Relaxed surfaces of NbTe3 (Cmcm)

Miller indices refer to the conventional cell with roughly a = 3.6 Å, b = 13.7 Å, c = 8.7 Å. A slab's termination, or an adsorbate's site, needn't be the most stable one. Unless it was free, the lattice is the bulk crystal's, which may come from another functional.

A (010) slab (4 Nb and 12 Te atoms), relaxed in RPBE:
16
Lattice="3.6105 0 0 0 8.7369 0 0 0 26.1565" pbc="T T F"
Te 0 6.553 6.055
Te 1.805 0.559 6.938
Te 1.805 3.809 6.938
Nb 1.805 6.553 8.212
Nb 0 2.184 8.533
Te 0 4.928 9.805
Te 0 8.178 9.805
Te 1.805 2.184 10.689
Te 1.805 6.553 15.468
Te 0 0.559 16.351
Te 0 3.809 16.351
Nb 0 6.553 17.624
Nb 1.805 2.184 17.945
Te 1.805 4.928 19.219
Te 1.805 8.178 19.219
Te 0 2.184 20.101

A (010) slab with H added as an adsorbate (1 H, 8 Nb and 24 Te atoms), relaxed in RPBE with the first 16 atoms held:
33
Lattice="7.221 0 0 0 8.7369 0 0 0 26.1565" pbc="T T F"
Te 0 6.553 4.805
Te 3.61 6.553 4.805
Te 1.805 0.559 5.688
Te 5.416 0.559 5.688
Te 1.805 3.809 5.688
Te 5.416 3.809 5.688
Nb 1.805 6.553 6.962
Nb 5.416 6.553 6.962
Nb 0 2.184 7.283
Nb 3.61 2.184 7.283
Te 0 4.928 8.555
Te 3.61 4.928 8.555
Te 0 8.178 8.555
Te 3.61 8.178 8.555
Te 1.805 2.184 9.439
Te 5.416 2.184 9.439
Te 1.538 6.598 14.176
Te 5.096 6.6 14.177
Te 3.317 0.656 15.098
Te 3.317 3.816 15.089
Te 6.928 3.861 15.144
Te 6.927 0.601 15.156
Nb 6.928 6.595 16.327
Nb 3.317 6.602 16.356
Nb 1.505 2.235 16.744
Nb 5.13 2.234 16.742
Te 1.53 4.981 17.901
Te 5.105 4.981 17.9
Te 1.524 8.207 17.926
Te 5.111 8.205 17.925
Te 3.318 2.237 18.907
Te 6.926 2.096 19.02
H 6.93 3.714 19.592

A (010) slab with H added as an adsorbate (1 H, 8 Nb and 24 Te atoms), relaxed in RPBE with the first 16 atoms held:
33
Lattice="7.221 0 0 0 8.7369 0 0 0 26.1565" pbc="T T F"
Te 0 6.553 4.805
Te 3.61 6.553 4.805
Te 1.805 0.559 5.688
Te 5.416 0.559 5.688
Te 1.805 3.809 5.688
Te 5.416 3.809 5.688
Nb 1.805 6.553 6.962
Nb 5.416 6.553 6.962
Nb 0 2.184 7.283
Nb 3.61 2.184 7.283
Te 0 4.928 8.555
Te 3.61 4.928 8.555
Te 0 8.178 8.555
Te 3.61 8.178 8.555
Te 1.805 2.184 9.439
Te 5.416 2.184 9.439
Te 1.805 6.127 14.532
Te 5.416 6.063 14.523
Te 3.614 0.052 15.436
Te 7.217 0.052 15.436
Te 3.613 3.291 15.429
Te 7.218 3.291 15.429
Nb 3.639 6.061 16.681
Nb 7.192 6.061 16.681
Nb 5.416 1.677 17.05
Nb 1.805 1.624 17.074
Te 1.805 4.343 18.076
Te 5.416 4.427 18.33
Te 5.416 7.646 18.331
Te 1.805 7.652 18.319
Te 3.633 1.596 19.221
Te 7.198 1.596 19.221
H 1.805 4.634 19.758

A (010) slab (8 Nb and 24 Te atoms), relaxed in RPBE with the first 16 atoms held:
32
Lattice="7.221 0 0 0 8.7369 0 0 0 26.1565" pbc="T T F"
Te 0 6.553 4.805
Te 3.61 6.553 4.805
Te 1.805 0.559 5.688
Te 5.416 0.559 5.688
Te 1.805 3.809 5.688
Te 5.416 3.809 5.688
Nb 1.805 6.553 6.962
Nb 5.416 6.553 6.962
Nb 0 2.184 7.283
Nb 3.61 2.184 7.283
Te 0 4.928 8.555
Te 3.61 4.928 8.555
Te 0 8.178 8.555
Te 3.61 8.178 8.555
Te 1.805 2.184 9.439
Te 5.416 2.184 9.439
Te 1.478 6.086 14.414
Te 5.087 6.086 14.416
Te 3.282 0.094 15.288
Te 6.893 0.096 15.278
Te 3.282 3.342 15.287
Te 6.893 3.341 15.281
Nb 3.282 6.088 16.57
Nb 6.894 6.088 16.569
Nb 1.475 1.718 16.881
Nb 5.089 1.718 16.88
Te 1.477 4.464 18.167
Te 5.088 4.464 18.164
Te 1.475 7.712 18.167
Te 5.09 7.712 18.165
Te 3.283 1.725 19.033
Te 6.893 1.726 19.037

A (010) slab with Cl added as an adsorbate (1 Cl, 8 Nb and 24 Te atoms), relaxed in RPBE with the first 16 atoms held:
33
Lattice="7.221 0 0 0 8.7369 0 0 0 26.1565" pbc="T T F"
Te 0 6.553 4.805
Te 3.61 6.553 4.805
Te 1.805 0.559 5.688
Te 5.416 0.559 5.688
Te 1.805 3.809 5.688
Te 5.416 3.809 5.688
Nb 1.805 6.553 6.962
Nb 5.416 6.553 6.962
Nb 0 2.184 7.283
Nb 3.61 2.184 7.283
Te 0 4.928 8.555
Te 3.61 4.928 8.555
Te 0 8.178 8.555
Te 3.61 8.178 8.555
Te 1.805 2.184 9.439
Te 5.416 2.184 9.439
Te 1.832 6.332 14.456
Te 5.389 6.332 14.456
Te 0 0.334 15.426
Te 3.61 0.38 15.365
Te 3.61 3.547 15.385
Te 0 3.591 15.402
Nb 0 6.33 16.61
Nb 3.61 6.322 16.63
Nb 1.791 1.963 17.028
Nb 5.429 1.963 17.028
Te 1.797 4.716 18.227
Te 5.424 4.716 18.227
Te 1.812 7.953 18.158
Te 5.409 7.953 18.158
Te 3.61 1.96 19.189
Te 0 2.231 19.267
Cl 0 0.34 20.951

A (010) slab with Cl added as an adsorbate (1 Cl, 8 Nb and 24 Te atoms), relaxed in RPBE with the first 16 atoms held:
33
Lattice="7.221 0 0 0 8.7369 0 0 0 26.1565" pbc="T T F"
Te 0 6.553 4.805
Te 3.61 6.553 4.805
Te 1.805 0.559 5.688
Te 5.416 0.559 5.688
Te 1.805 3.809 5.688
Te 5.416 3.809 5.688
Nb 1.805 6.553 6.962
Nb 5.416 6.553 6.962
Nb 0 2.184 7.283
Nb 3.61 2.184 7.283
Te 0 4.928 8.555
Te 3.61 4.928 8.555
Te 0 8.178 8.555
Te 3.61 8.178 8.555
Te 1.805 2.184 9.439
Te 5.416 2.184 9.439
Te 1.805 6.444 14.408
Te 5.416 6.355 14.411
Te 3.616 0.331 15.317
Te 7.215 0.331 15.317
Te 0.009 3.592 15.365
Te 3.601 3.592 15.365
Nb 3.634 6.354 16.571
Nb 7.198 6.354 16.571
Nb 5.416 1.946 16.938
Nb 1.805 1.896 16.956
Te 1.805 4.633 17.93
Te 5.416 4.7 18.212
Te 1.805 7.942 18.222
Te 5.416 7.913 18.259
Te 3.634 1.829 19.099
Te 7.198 1.829 19.099
Cl 1.805 4.965 20.429

A (010) slab with H added as an adsorbate (1 H, 8 Nb and 24 Te atoms), relaxed in RPBE with the first 22 atoms held:
33
Lattice="7.221 0 0 0 8.7369 0 0 0 26.1565" pbc="T T F"
Te 0 6.553 4.805
Te 3.61 6.553 4.805
Te 1.805 0.559 5.688
Te 5.416 0.559 5.688
Te 1.805 3.809 5.688
Te 5.416 3.809 5.688
Nb 1.805 6.553 6.962
Nb 5.416 6.553 6.962
Nb 0 2.184 7.283
Nb 3.61 2.184 7.283
Te 0 4.928 8.555
Te 3.61 4.928 8.555
Te 0 8.178 8.555
Te 3.61 8.178 8.555
Te 1.805 2.184 9.439
Te 5.416 2.184 9.439
Te 1.805 6.553 14.218
Te 5.416 6.553 14.218
Te 0 0.559 15.101
Te 3.61 0.559 15.101
Te 0 3.809 15.101
Te 3.61 3.809 15.101
Nb 0 6.548 16.356
Nb 3.61 6.553 16.376
Nb 1.8 2.184 16.724
Nb 5.421 2.184 16.725
Te 1.822 4.929 17.912
Te 5.399 4.929 17.913
Te 1.816 8.162 17.937
Te 5.404 8.162 17.937
Te 3.61 2.185 18.889
Te 0 2.047 18.991
H 0.002 3.667 19.568

A (010) slab with H added as an adsorbate (1 H, 8 Nb and 24 Te atoms), relaxed in RPBE with the first 22 atoms held:
33
Lattice="7.221 0 0 0 8.7369 0 0 0 26.1565" pbc="T T F"
Te 0 6.553 4.805
Te 3.61 6.553 4.805
Te 1.805 0.559 5.688
Te 5.416 0.559 5.688
Te 1.805 3.809 5.688
Te 5.416 3.809 5.688
Nb 1.805 6.553 6.962
Nb 5.416 6.553 6.962
Nb 0 2.184 7.283
Nb 3.61 2.184 7.283
Te 0 4.928 8.555
Te 3.61 4.928 8.555
Te 0 8.178 8.555
Te 3.61 8.178 8.555
Te 1.805 2.184 9.439
Te 5.416 2.184 9.439
Te 1.805 6.553 14.218
Te 5.416 6.553 14.218
Te 0 0.559 15.101
Te 3.61 0.559 15.101
Te 0 3.809 15.101
Te 3.61 3.809 15.101
Nb 0.027 6.537 16.364
Nb 3.584 6.536 16.363
Nb 1.805 2.189 16.717
Nb 5.416 2.235 16.747
Te 5.416 8.253 17.759
Te 1.806 4.947 18.009
Te 5.415 4.941 17.995
Te 1.808 8.168 18.011
Te 0.024 2.256 18.89
Te 3.586 2.256 18.891
H 5.416 7.966 19.443

A (010) slab with C added as an adsorbate (1 C, 8 Nb and 24 Te atoms), relaxed in RPBE with the first 22 atoms held:
33
Lattice="7.221 0 0 0 8.7369 0 0 0 26.1565" pbc="T T F"
Te 0 6.553 4.805
Te 3.61 6.553 4.805
Te 1.805 0.559 5.688
Te 5.416 0.559 5.688
Te 1.805 3.809 5.688
Te 5.416 3.809 5.688
Nb 1.805 6.553 6.962
Nb 5.416 6.553 6.962
Nb 0 2.184 7.283
Nb 3.61 2.184 7.283
Te 0 4.928 8.555
Te 3.61 4.928 8.555
Te 0 8.178 8.555
Te 3.61 8.178 8.555
Te 1.805 2.184 9.439
Te 5.416 2.184 9.439
Te 1.805 6.553 14.218
Te 5.416 6.553 14.218
Te 0 0.559 15.101
Te 3.61 0.559 15.101
Te 0 3.809 15.101
Te 3.61 3.809 15.101
Nb 0.007 6.582 16.392
Nb 3.603 6.583 16.393
Nb 1.806 2.141 16.56
Nb 5.416 2.204 16.682
Te 5.415 4.925 17.939
Te 1.804 8.303 17.852
Te 5.414 8.201 17.977
C 1.806 3.293 18.329
Te 1.804 5.424 18.411
Te 0.025 2.196 18.945
Te 3.591 2.204 18.947

A (010) slab with OH added as an adsorbate (1 H, 8 Nb, 1 O and 24 Te atoms), relaxed in RPBE with the first 22 atoms held:
34
Lattice="7.221 0 0 0 8.7369 0 0 0 26.1565" pbc="T T F"
Te 0 6.553 4.805
Te 3.61 6.553 4.805
Te 1.805 0.559 5.688
Te 5.416 0.559 5.688
Te 1.805 3.809 5.688
Te 5.416 3.809 5.688
Nb 1.805 6.553 6.962
Nb 5.416 6.553 6.962
Nb 0 2.184 7.283
Nb 3.61 2.184 7.283
Te 0 4.928 8.555
Te 3.61 4.928 8.555
Te 0 8.178 8.555
Te 3.61 8.178 8.555
Te 1.805 2.184 9.439
Te 5.416 2.184 9.439
Te 1.805 6.553 14.218
Te 5.416 6.553 14.218
Te 0 0.559 15.101
Te 3.61 0.559 15.101
Te 0 3.809 15.101
Te 3.61 3.809 15.101
Nb 3.612 6.548 16.372
Nb 0 6.555 16.357
Nb 1.797 2.18 16.736
Nb 5.424 2.18 16.738
Te 1.804 4.928 17.941
Te 5.419 4.929 17.942
Te 1.81 8.172 17.9
Te 5.414 8.173 17.905
Te 3.61 2.17 18.902
Te 0 2.415 18.986
O 0.034 0.703 20.162
H 7.171 1.038 21.075

A (010) slab with OH added as an adsorbate (1 H, 8 Nb, 1 O and 24 Te atoms), relaxed in RPBE with the first 22 atoms held:
34
Lattice="7.221 0 0 0 8.7369 0 0 0 26.1565" pbc="T T F"
Te 0 6.553 4.805
Te 3.61 6.553 4.805
Te 1.805 0.559 5.688
Te 5.416 0.559 5.688
Te 1.805 3.809 5.688
Te 5.416 3.809 5.688
Nb 1.805 6.553 6.962
Nb 5.416 6.553 6.962
Nb 0 2.184 7.283
Nb 3.61 2.184 7.283
Te 0 4.928 8.555
Te 3.61 4.928 8.555
Te 0 8.178 8.555
Te 3.61 8.178 8.555
Te 1.805 2.184 9.439
Te 5.416 2.184 9.439
Te 1.805 6.553 14.218
Te 5.416 6.553 14.218
Te 0 0.559 15.101
Te 3.61 0.559 15.101
Te 0 3.809 15.101
Te 3.61 3.809 15.101
Nb 3.638 6.57 16.362
Nb 7.196 6.57 16.368
Nb 1.805 2.122 16.727
Nb 5.415 2.172 16.71
Te 1.806 4.845 17.703
Te 5.419 4.929 18.017
Te 1.801 8.165 18.003
Te 5.418 8.152 18.023
Te 3.633 2.096 18.876
Te 7.197 2.091 18.872
O 1.73 5.178 19.722
H 2.655 5.173 20.034

A (010) slab with O added as an adsorbate (8 Nb, 1 O and 24 Te atoms), relaxed in RPBE with the first 22 atoms held:
33
Lattice="7.221 0 0 0 8.7369 0 0 0 26.1565" pbc="T T F"
Te 0 6.553 4.805
Te 3.61 6.553 4.805
Te 1.805 0.559 5.688
Te 5.416 0.559 5.688
Te 1.805 3.809 5.688
Te 5.416 3.809 5.688
Nb 1.805 6.553 6.962
Nb 5.416 6.553 6.962
Nb 0 2.184 7.283
Nb 3.61 2.184 7.283
Te 0 4.928 8.555
Te 3.61 4.928 8.555
Te 0 8.178 8.555
Te 3.61 8.178 8.555
Te 1.805 2.184 9.439
Te 5.416 2.184 9.439
Te 1.805 6.553 14.218
Te 5.416 6.553 14.218
Te 0 0.559 15.101
Te 3.61 0.559 15.101
Te 0 3.809 15.101
Te 3.61 3.809 15.101
Nb 0 6.634 16.354
Nb 3.61 6.566 16.385
Nb 1.796 2.192 16.672
Nb 5.425 2.192 16.672
Te 1.816 8.233 17.945
Te 5.405 8.233 17.945
O 0 5.718 18.086
Te 2.031 4.763 18.153
Te 5.19 4.763 18.153
Te 0 2.169 18.861
Te 3.61 2.23 18.857

A (010) slab with CO added as an adsorbate (1 C, 8 Nb, 1 O and 24 Te atoms), relaxed in RPBE with the first 22 atoms held:
34
Lattice="7.221 0 0 0 8.7369 0 0 0 26.1565" pbc="T T F"
Te 0 6.553 4.805
Te 3.61 6.553 4.805
Te 1.805 0.559 5.688
Te 5.416 0.559 5.688
Te 1.805 3.809 5.688
Te 5.416 3.809 5.688
Nb 1.805 6.553 6.962
Nb 5.416 6.553 6.962
Nb 0 2.184 7.283
Nb 3.61 2.184 7.283
Te 0 4.928 8.555
Te 3.61 4.928 8.555
Te 0 8.178 8.555
Te 3.61 8.178 8.555
Te 1.805 2.184 9.439
Te 5.416 2.184 9.439
Te 1.805 6.553 14.218
Te 5.416 6.553 14.218
Te 0 0.559 15.101
Te 3.61 0.559 15.101
Te 0 3.809 15.101
Te 3.61 3.809 15.101
Nb 0 6.552 16.376
Nb 3.61 6.553 16.376
Nb 1.805 2.184 16.694
Nb 5.416 2.184 16.694
Te 1.807 4.932 17.977
Te 5.414 4.932 17.977
Te 1.805 8.172 17.977
Te 5.416 8.172 17.977
Te 0 2.183 18.846
Te 3.611 2.183 18.849
C 0.245 3.503 23.549
O 6.771 4.398 23.672

A (010) slab with S added as an adsorbate (8 Nb, 1 S and 24 Te atoms), relaxed in RPBE with the first 16 atoms held:
33
Lattice="7.221 0 0 0 8.7369 0 0 0 26.1565" pbc="T T F"
Te 0 6.553 4.805
Te 3.61 6.553 4.805
Te 1.805 0.559 5.688
Te 5.416 0.559 5.688
Te 1.805 3.809 5.688
Te 5.416 3.809 5.688
Nb 1.805 6.553 6.962
Nb 5.416 6.553 6.962
Nb 0 2.184 7.283
Nb 3.61 2.184 7.283
Te 0 4.928 8.555
Te 3.61 4.928 8.555
Te 0 8.178 8.555
Te 3.61 8.178 8.555
Te 1.805 2.184 9.439
Te 5.416 2.184 9.439
Te 1.895 6.58 14.333
Te 5.426 6.682 14.313
Te 0.021 0.725 15.244
Te 3.622 0.701 15.348
Te 3.683 3.922 15.262
Te 0.039 3.961 15.299
Nb 0.013 6.699 16.437
Nb 3.681 6.64 16.531
Nb 5.486 2.292 16.942
Nb 1.831 2.417 16.903
Te 1.8 8.462 17.882
Te 5.502 5.046 18.145
Te 1.83 5.123 18.127
Te 5.462 8.289 18.062
Te 3.67 2.395 19.081
Te 0.124 2.382 19.229
S 0.818 0.192 20.232

A (010) slab with S added as an adsorbate (8 Nb, 1 S and 24 Te atoms), relaxed in RPBE with the first 16 atoms held:
33
Lattice="7.221 0 0 0 8.7369 0 0 0 26.1565" pbc="T T F"
Te 0 6.553 4.805
Te 3.61 6.553 4.805
Te 1.805 0.559 5.688
Te 5.416 0.559 5.688
Te 1.805 3.809 5.688
Te 5.416 3.809 5.688
Nb 1.805 6.553 6.962
Nb 5.416 6.553 6.962
Nb 0 2.184 7.283
Nb 3.61 2.184 7.283
Te 0 4.928 8.555
Te 3.61 4.928 8.555
Te 0 8.178 8.555
Te 3.61 8.178 8.555
Te 1.805 2.184 9.439
Te 5.416 2.184 9.439
Te 1.841 6.257 14.25
Te 5.38 6.257 14.25
Te 0 0.227 15.218
Te 3.61 0.252 15.152
Te 0 3.469 15.205
Te 3.61 3.447 15.251
Nb 0 6.218 16.376
Nb 3.61 6.238 16.448
Nb 1.786 1.84 16.82
Nb 5.435 1.84 16.82
Te 1.785 4.582 17.955
Te 5.436 4.582 17.955
Te 1.808 7.839 18.023
Te 5.413 7.839 18.023
Te 3.61 1.835 18.975
Te 0 1.718 19.18
S 0 3.707 20.457
